Relaxed point defects in InSe (P63/mmc)

Each is one defect in a periodic cell, named by the atoms that it adds and removes. Nearby atoms may have rearranged, and its site needn't be the most stable one. Unless it was free, the lattice is the bulk crystal's, which may come from another functional.

In in place of one Se atom (In29Se27, charge +3), relaxed in HSE06:
56
Lattice="-8.0333 6.9571 0 -10.0416 -3.4785 0 -2.0083 3.4785 16.9305" pbc="T T T"
Se -10.044 1.251 1.543
Se -7.983 -2.345 1.555
Se -2.082 1.125 1.551
Se -14.065 1.178 1.663
Se -6.036 1.181 1.658
Se -8.045 4.643 1.668
Se -12.054 4.652 1.666
In -10.053 -1.141 2.574
In -6.039 -1.149 2.876
In -16.077 2.343 2.887
In -12.034 2.322 2.883
In -8.047 2.315 2.896
In -4.003 2.328 2.881
In -10.042 5.821 2.894
In -10.052 -1.138 5.324
In -12.104 2.338 5.681
In -7.968 2.296 5.695
In -4.025 2.388 5.68
In -10.029 5.74 5.687
In -14.007 5.849 5.675
In -6.078 5.763 5.684
Se -16.183 4.725 6.842
Se -10.048 1.046 6.873
Se -1.906 1.223 6.856
Se -14.093 1.199 6.973
Se -5.975 1.166 6.985
Se -12.058 4.64 6.972
Se -8.051 4.602 6.983
In -10.031 -1.174 8.801
Se -12.004 2.25 9.977
Se -8.074 2.28 9.976
Se -4 2.34 9.988
Se -14.106 5.732 9.993
Se -10.018 5.82 9.972
Se -6.038 5.832 9.988
In -6.043 1.13 11.232
In -12.028 4.61 11.231
In -14.054 1.168 11.273
In -8.03 4.639 11.258
In -15.902 4.513 11.448
In -10.197 8.037 11.369
In -10.032 1.401 11.456
In -12.042 4.62 14.03
In -8.027 4.614 14.043
In -14.051 8.104 14.019
In -4.02 4.637 14.059
In -10.028 1.135 14.25
In -10.009 8.12 14.184
In -16.087 4.633 14.252
Se -12.07 2.33 15.328
Se -7.973 2.318 15.328
Se -6.031 5.746 15.337
Se -14.012 5.806 15.303
Se -10.032 5.759 15.293
Se -12.06 9.27 15.295
Se -18.08 5.787 15.448

In in place of one Se atom (In29Se27, charge +2, atomic moments summing to 0.6 μB), relaxed in HSE06:
56
Lattice="-8.0333 6.9571 0 -10.0416 -3.4785 0 -2.0083 3.4785 16.9305" pbc="T T T"
Se -7.982 -2.337 1.545
Se -2.086 1.125 1.536
Se -10.053 1.257 1.529
Se -14.065 1.183 1.601
Se -6.048 1.179 1.602
Se -8.044 4.643 1.612
Se -12.062 4.652 1.603
In -10.058 -1.136 2.563
In -6.022 -1.138 2.845
In -16.077 2.329 2.847
In -12.056 2.336 2.849
In -4.027 2.339 2.832
In -8.042 2.326 2.863
In -10.047 5.798 2.85
In -10.055 -1.138 5.308
In -12.114 2.347 5.642
In -4.063 2.387 5.621
In -10.045 5.723 5.636
In -6.068 5.759 5.638
In -14.001 5.854 5.637
In -7.988 2.311 5.656
Se -1.963 1.2 6.749
Se -10.064 1.075 6.808
Se -16.153 4.71 6.771
Se -14.095 1.19 6.935
Se -5.998 1.175 6.947
Se -12.063 4.638 6.945
Se -8.052 4.616 6.943
In -10.085 -1.225 8.759
Se -8.08 2.237 10.044
Se -10.006 5.872 10.045
Se -11.93 2.204 10.069
Se -3.945 2.368 10.062
Se -14.127 5.705 10.079
Se -6.08 5.927 10.072
In -5.998 1.125 11.248
In -14.074 1.236 11.286
In -12.007 4.594 11.266
In -8.041 4.609 11.274
In -10.057 8.132 11.448
In -9.98 1.071 11.48
In -16.113 4.695 11.506
In -14.036 8.101 14.035
In -12.031 4.614 14.055
In -8.017 4.6 14.055
In -4.017 4.652 14.068
In -10.019 1.127 14.281
In -16.076 4.634 14.304
In -9.979 8.125 14.263
Se -10.015 5.743 15.328
Se -13.988 5.812 15.343
Se -12.054 9.286 15.319
Se -12.069 2.329 15.364
Se -7.955 2.313 15.36
Se -6.029 5.732 15.37
Se -18.059 5.794 15.541

In in place of one Se atom (In29Se27, charge +1), relaxed in HSE06:
56
Lattice="-8.0333 6.9571 0 -10.0416 -3.4785 0 -2.0083 3.4785 16.9305" pbc="T T T"
Se -14.068 1.283 1.547
Se -8.051 -2.214 1.573
Se -10.085 1.305 1.554
Se -6.086 1.264 1.564
Se -2.07 1.251 1.567
Se -12.092 4.722 1.551
Se -8.061 4.727 1.562
In -10.081 -1.036 2.735
In -6.035 -1.052 2.809
In -16.086 2.41 2.785
In -8.073 2.425 2.836
In -4.073 2.445 2.782
In -10.077 5.875 2.783
In -12.081 2.428 2.85
In -10.089 -0.99 5.494
In -16.073 2.403 5.558
In -12.089 2.432 5.644
In -8.083 2.371 5.632
In -4.157 2.496 5.559
In -10.1 5.865 5.552
In -13.99 5.96 5.596
Se -2.089 1.296 6.714
Se -16.097 4.782 6.746
Se -8.07 4.763 6.845
Se -10.096 1.234 6.901
Se -14.111 1.283 6.899
Se -6.062 1.284 6.914
Se -12.063 4.754 6.912
In -8.09 7.311 8.715
Se -11.894 2.127 10.112
Se -8.012 2.213 10.09
Se -3.865 2.335 10.085
Se -14.138 5.655 10.153
Se -10.074 5.783 10.287
Se -6.05 5.922 10.311
In -5.907 1.092 11.274
In -9.912 0.847 11.388
In -13.976 1.142 11.387
In -12.111 4.453 11.384
In -8.041 4.507 11.414
In -9.761 8.293 11.374
In -16.331 4.921 11.487
In -13.994 8.073 14.068
In -9.983 1.075 14.196
In -12.044 4.564 14.156
In -7.99 4.551 14.175
In -3.969 4.606 14.168
In -9.922 8.134 14.194
In -16.076 4.64 14.257
Se -10.01 5.763 15.336
Se -7.945 2.232 15.4
Se -11.99 2.261 15.422
Se -5.987 5.749 15.401
Se -14.002 5.794 15.396
Se -12.002 9.223 15.366
Se -18.041 5.787 15.574

In in place of one Se atom (In29Se27, atomic moments summing to 0.6 μB), relaxed in HSE06:
56
Lattice="-8.0333 6.9571 0 -10.0416 -3.4785 0 -2.0083 3.4785 16.9305" pbc="T T T"
Se -14.073 1.296 1.548
Se -6.082 1.275 1.548
Se -8.044 -2.208 1.573
Se -10.084 1.307 1.563
Se -2.068 1.259 1.574
Se -12.08 4.721 1.556
Se -8.055 4.736 1.569
In -10.073 -1.035 2.746
In -6.023 -1.038 2.803
In -16.085 2.423 2.8
In -8.065 2.427 2.838
In -4.078 2.456 2.781
In -10.072 5.882 2.793
In -12.082 2.429 2.856
In -10.073 -1.004 5.508
In -16.079 2.412 5.579
In -12.09 2.426 5.648
In -8.08 2.387 5.632
In -4.155 2.489 5.557
In -10.085 5.86 5.563
In -13.999 5.951 5.587
Se -2.089 1.296 6.712
Se -16.083 4.786 6.769
Se -10.091 1.233 6.893
Se -14.111 1.28 6.9
Se -6.064 1.28 6.9
Se -12.062 4.753 6.901
Se -8.064 4.754 6.859
In -8.134 7.359 8.809
Se -11.858 2.038 10.147
Se -7.926 2.278 10.085
Se -3.909 2.336 10.081
Se -14.055 5.636 10.161
Se -10.102 5.685 10.272
Se -6.039 5.991 10.336
In -9.762 0.788 11.342
In -5.887 1.074 11.282
In -9.779 8.22 11.324
In -13.989 1.126 11.396
In -12.093 4.368 11.399
In -8.011 4.541 11.417
In -16.358 5.087 11.433
In -9.998 1.104 14.14
In -14.011 8.069 14.078
In -12.057 4.549 14.167
In -16.104 4.647 14.181
In -8.005 4.556 14.181
In -3.995 4.6 14.182
In -9.989 8.124 14.152
Se -12.01 2.247 15.437
Se -7.958 2.237 15.412
Se -14.028 5.779 15.391
Se -10.031 5.754 15.354
Se -6.006 5.777 15.398
Se -12.04 9.227 15.402
Se -18.079 5.789 15.518

In in place of one Se atom (In29Se27, charge -1), relaxed in HSE06:
56
Lattice="-8.0333 6.9571 0 -10.0416 -3.4785 0 -2.0083 3.4785 16.9305" pbc="T T T"
Se -14.086 1.302 1.528
Se -6.089 1.275 1.504
Se -12.076 4.702 1.539
Se -8.045 -2.214 1.567
Se -10.097 1.294 1.551
Se -2.079 1.254 1.569
Se -8.058 4.735 1.565
In -10.078 -1.046 2.74
In -6.012 -1.029 2.778
In -16.088 2.42 2.807
In -12.093 2.417 2.849
In -8.068 2.412 2.816
In -4.099 2.46 2.762
In -10.082 5.875 2.789
In -10.068 -1.055 5.507
In -4.162 2.439 5.537
In -16.08 2.374 5.589
In -12.1 2.382 5.638
In -8.08 2.358 5.607
In -10.07 5.82 5.562
In -13.993 5.913 5.561
Se -2.097 1.259 6.697
Se -16.064 4.757 6.755
Se -14.111 1.232 6.893
Se -10.092 1.198 6.866
Se -6.074 1.245 6.876
Se -12.056 4.715 6.879
Se -8.058 4.699 6.853
In -8.142 7.362 8.823
Se -3.829 2.317 10.093
Se -7.822 2.366 10.058
Se -11.833 2.037 10.152
Se -14.052 5.633 10.184
Se -10.106 5.63 10.235
Se -5.989 5.998 10.298
In -9.648 0.871 11.3
In -5.834 1.08 11.265
In -9.665 8.151 11.321
In -13.969 1.112 11.386
In -12.082 4.356 11.398
In -7.969 4.604 11.399
In -16.471 5.178 11.367
In -10.014 1.182 14.097
In -16.166 4.678 14.101
In -14.018 8.103 14.065
In -10.074 8.141 14.123
In -12.061 4.561 14.167
In -8.028 4.592 14.17
In -4.013 4.611 14.181
Se -14.067 5.788 15.34
Se -7.958 2.274 15.412
Se -10.05 5.761 15.38
Se -6.022 5.826 15.37
Se -12.041 2.268 15.454
Se -18.123 5.838 15.462
Se -12.093 9.264 15.45

In in place of one Se atom (In29Se27, charge -2, atomic moments summing to 0.6 μB), relaxed in HSE06:
56
Lattice="-8.0333 6.9571 0 -10.0416 -3.4785 0 -2.0083 3.4785 16.9305" pbc="T T T"
Se -14.071 1.156 1.538
Se -8.058 4.625 1.541
Se -8.037 -2.328 1.592
Se -6.055 1.146 1.55
Se -2.04 1.142 1.592
Se -10.059 1.165 1.587
Se -12.078 4.621 1.559
In -10.056 -1.164 2.801
In -6.015 -1.154 2.832
In -16.083 2.283 2.8
In -12.08 2.31 2.831
In -8.033 2.324 2.833
In -4.057 2.325 2.809
In -10.057 5.761 2.816
In -10.051 -1.203 5.575
In -12.065 2.286 5.615
In -8.062 2.302 5.623
In -4.072 2.271 5.588
In -10.067 5.733 5.597
In -6.022 5.727 5.579
In -14.03 5.767 5.611
Se -2.042 1.116 6.808
Se -16.067 4.587 6.807
Se -14.078 1.109 6.857
Se -10.068 1.101 6.868
Se -6.063 1.129 6.874
Se -12.054 4.589 6.89
Se -8.045 4.623 6.87
In -18.047 5.687 9.185
Se -4.123 2.418 10.075
Se -13.902 5.831 10.13
Se -11.968 2.259 10.182
Se -8.062 2.349 10.202
Se -10.028 5.863 10.176
Se -6.007 5.983 10.192
In -9.898 8.418 11.206
In -9.982 0.746 11.345
In -14.074 1.23 11.349
In -8.002 4.707 11.344
In -16.164 5.015 11.296
In -6.01 1.199 11.359
In -11.968 4.598 11.383
In -10.082 8.115 14.026
In -10.034 1.126 14.132
In -4.008 4.641 14.137
In -16.039 4.682 14.095
In -8.023 4.655 14.127
In -14.022 8.125 14.147
In -12.028 4.628 14.159
Se -12.042 2.311 15.429
Se -8.004 2.332 15.398
Se -18.088 5.749 15.415
Se -14.01 5.816 15.435
Se -10.021 5.804 15.407
Se -6.004 5.823 15.387
Se -12.039 9.301 15.433

In in place of one Se atom (In29Se27, charge -3), loosely relaxed in HSE06:
56
Lattice="-8.0333 6.9571 0 -10.0416 -3.4785 0 -2.0083 3.4785 16.9305" pbc="T T T"
Se -14.068 1.169 1.543
Se -8.05 4.655 1.527
Se -8.033 -2.302 1.625
Se -6.033 1.143 1.56
Se -10.044 1.173 1.61
Se -2.013 1.171 1.611
Se -12.08 4.644 1.574
In -16.077 2.293 2.816
In -12.075 2.326 2.845
In -4.046 2.339 2.826
In -8.006 2.356 2.838
In -10.047 5.778 2.823
In -10.045 -1.14 2.855
In -6.006 -1.139 2.873
In -10.048 -1.192 5.64
In -12.01 2.3 5.634
In -8.119 2.341 5.632
In -4.056 2.264 5.608
In -6.015 5.748 5.596
In -10.081 5.778 5.608
In -14.045 5.779 5.655
Se -14.062 1.122 6.844
Se -2.031 1.131 6.875
Se -6.085 1.167 6.866
Se -16.074 4.595 6.869
Se -12.05 4.609 6.905
Se -8.052 4.668 6.876
Se -10.06 1.087 6.957
In -10.046 -1.136 9.258
Se -4.062 2.293 10.105
Se -5.966 5.768 10.144
Se -13.945 5.852 10.116
Se -12.113 2.393 10.167
Se -8.033 2.381 10.184
Se -10.053 5.709 10.15
In -16.247 4.823 11.123
In -9.82 8.245 11.146
In -10.094 0.885 11.184
In -6.04 1.18 11.361
In -4.007 4.591 11.356
In -12.058 4.657 11.436
In -8.003 4.682 11.37
In -10.031 1.168 14.014
In -15.999 4.654 13.969
In -10.041 8.096 13.986
In -3.998 4.628 14.141
In -8.008 4.652 14.149
In -14.023 8.122 14.146
In -12.041 4.65 14.204
Se -18.041 5.774 15.31
Se -12.032 2.306 15.421
Se -8.009 2.321 15.394
Se -14.043 5.82 15.445
Se -10.006 5.806 15.428
Se -5.987 5.827 15.387
Se -12.008 9.272 15.412
